Relaxed structures: Fd-3m ZnGa2O4(110) on F-43m ZnSe(110)

1 cell of ZnGa2O4(110) on 2 of ZnSe(110), with [1-10] along [001]; the film is strained by −4.1% and −4.1% in the plane and +3.6% along its normal. The learned potential PET-MAD placed the film on the substrate, for up to three pairs of terminations. DFT then relaxed up to 6 Å on each side of the interface, with the rest of the substrate held and the rest of the film rigid, and the same atoms of each slab alone.

The strained slab of Fd-3m ZnGa2O4(110) alone (28 Ga, 56 O and 14 Zn atoms), relaxed in r2SCAN+rVV10:
98
Lattice="0 5.6447 0 -7.9828 0 0 0 0 35.84" pbc="T T F"
O -4.489 4.627 6.961
Ga -6.156 4.621 7.441
O -0.046 4.62 7.412
Zn -3.322 4.621 8.456
O -6.35 0.315 8.813
Ga -0.349 0.286 8.848
O -2.16 0.464 8.832
O -2.161 3.132 8.832
O -6.35 3.28 8.81
Ga -0.349 3.31 8.847
Zn -5.25 1.797 9.022
O -0.272 1.798 10.057
Ga -2.25 1.798 10.195
O -0.12 4.619 10.237
Ga -6.201 4.62 10.371
O -4.298 4.62 10.427
O -4.142 1.797 10.494
O -6.147 0.271 11.841
Ga -4.182 0.371 11.827
O -2.261 0.539 11.82
Zn -7.319 1.797 11.807
O -2.261 3.056 11.821
Ga -4.182 3.224 11.827
O -6.147 3.323 11.841
Zn -1.186 4.62 11.866
O -4.137 1.796 13.19
O -4.272 4.62 13.189
Ga -2.209 1.798 13.346
Ga -6.2 4.619 13.345
O -0.28 1.797 13.501
O -0.147 4.619 13.501
O -6.254 0.253 14.869
Ga -0.213 0.386 14.871
O -2.155 0.518 14.87
Zn -5.123 1.8 14.87
O -2.152 3.072 14.87
Ga -0.213 3.208 14.871
O -6.257 3.345 14.87
Zn -3.288 4.617 14.871
O -0.28 1.798 16.239
O -0.146 4.619 16.239
Ga -2.209 1.797 16.394
Ga -6.201 4.62 16.396
O -4.138 1.797 16.551
O -4.271 4.62 16.551
O -6.144 0.249 17.92
Ga -4.205 0.386 17.92
O -2.266 0.523 17.92
Zn -7.279 1.795 17.92
O -2.262 3.075 17.919
Ga -4.205 3.208 17.92
O -6.147 3.34 17.919
Zn -1.131 4.622 17.92
O -4.137 1.796 19.289
O -4.272 4.62 19.289
Ga -2.209 1.798 19.446
Ga -6.2 4.619 19.444
O -0.28 1.797 19.601
O -0.147 4.619 19.601
O -6.254 0.253 20.968
Ga -0.213 0.386 20.97
O -2.155 0.518 20.969
Zn -5.123 1.8 20.97
O -2.152 3.072 20.97
Ga -0.213 3.208 20.97
O -6.257 3.345 20.97
Zn -3.288 4.617 20.97
O -0.28 1.798 22.339
O -0.146 4.619 22.339
Ga -2.209 1.797 22.494
Ga -6.201 4.62 22.496
O -4.138 1.797 22.65
O -4.271 4.62 22.651
O -6.146 0.272 23.998
Ga -4.181 0.37 24.015
O -2.26 0.541 24.022
Zn -7.322 1.797 24.033
O -2.26 3.054 24.021
Ga -4.181 3.225 24.014
O -6.145 3.321 23.999
Zn -1.192 4.62 23.971
O -4.136 1.797 25.346
O -4.3 4.619 25.413
Ga -6.199 4.619 25.469
Ga -2.247 1.8 25.648
O -0.117 4.618 25.597
O -0.27 1.799 25.779
Zn -5.257 1.794 26.807
O -6.357 0.313 27.024
Ga -0.344 0.286 26.988
O -2.153 0.467 27.018
O -2.153 3.131 27.02
O -6.351 3.278 27.036
Ga -0.342 3.309 26.993
Zn -3.306 4.621 27.404
Ga -6.154 4.625 28.404
O -0.045 4.621 28.428
O -4.487 4.643 28.889
